Relaxed structures from a DFT study of SiMe3Cl adsorbed on Ru(0001), with a quarter layer of O in hcp hollows (2×2)

They can include metastable forms and reference structures, such as a clean host or a free molecule. Learned potentials proposed many of the starting structures, and made any amorphous part.

A slab (C3ClH9O4Ru64Si), relaxed in vdW-DF2 with the first 32 atoms held:
82
Lattice="11.1785 0 0 -5.5893 9.6809 0 0 0 29.0136" pbc="T T F"
Ru 0 1.613 5.181
Ru 2.795 1.613 5.181
Ru 5.589 1.613 5.181
Ru 8.384 1.613 5.181
Ru -1.398 4.034 5.181
Ru 1.398 4.034 5.181
Ru 4.191 4.034 5.181
Ru 6.987 4.034 5.181
Ru -2.795 6.455 5.181
Ru 0 6.455 5.181
Ru 2.795 6.455 5.181
Ru 5.589 6.455 5.181
Ru -4.191 8.874 5.181
Ru -1.398 8.874 5.181
Ru 1.398 8.874 5.181
Ru 4.191 8.874 5.181
Ru 1.398 0.807 7.384
Ru 4.191 0.807 7.384
Ru 6.987 0.807 7.384
Ru 9.782 0.807 7.384
Ru 0 3.227 7.384
Ru 2.795 3.227 7.384
Ru 5.589 3.227 7.384
Ru 8.384 3.227 7.384
Ru -1.398 5.647 7.384
Ru 1.398 5.647 7.384
Ru 4.191 5.647 7.384
Ru 6.987 5.647 7.384
Ru -2.795 8.068 7.384
Ru 0 8.068 7.384
Ru 2.795 8.068 7.384
Ru 5.589 8.068 7.384
Ru 0.004 1.609 9.546
Ru -2.796 6.456 9.541
Ru 2.802 6.46 9.54
Ru 2.788 1.587 9.569
Ru 5.597 1.601 9.579
Ru 8.391 1.598 9.579
Ru -1.38 4.045 9.63
Ru 1.375 4.047 9.62
Ru 4.204 4.059 9.574
Ru 6.982 4.056 9.6
Ru 0.004 6.435 9.626
Ru 5.6 6.421 9.608
Ru -4.152 8.882 9.607
Ru -1.411 8.873 9.601
Ru 1.41 8.873 9.596
Ru 4.165 8.887 9.596
Ru 4.146 0.814 11.74
Ru 7.048 0.778 11.733
Ru 2.848 3.196 11.665
Ru 8.343 3.193 11.7
Ru 5.541 3.282 11.695
Ru 0.002 8.121 11.687
Ru 5.594 8.068 11.667
Ru 1.471 0.737 11.756
Ru 9.716 0.736 11.752
Ru 0.005 3.336 11.784
Ru -1.303 5.604 11.79
Ru 1.309 5.607 11.785
Ru 4.278 5.637 11.762
Ru 6.887 5.611 11.77
Ru -2.795 8.185 11.779
Ru 2.794 8.163 11.762
O 0.015 1.607 12.881
O -2.795 6.462 12.892
O 2.795 6.466 12.91
O 4.127 2.422 13.316
Cl 7.765 2.038 13.875
Si 3.967 2.506 15.025
H 1.736 3.636 15.024
H 1.532 1.881 15.065
H 4.526 4.932 15.154
H 4.073 0.038 15.346
H 5.99 3.95 15.341
C 2.14 2.708 15.44
H 5.689 0.747 15.479
C 4.932 4.019 15.601
C 4.637 0.893 15.731
H 2.013 2.75 16.527
H 4.857 4.123 16.688
H 4.546 0.888 16.821
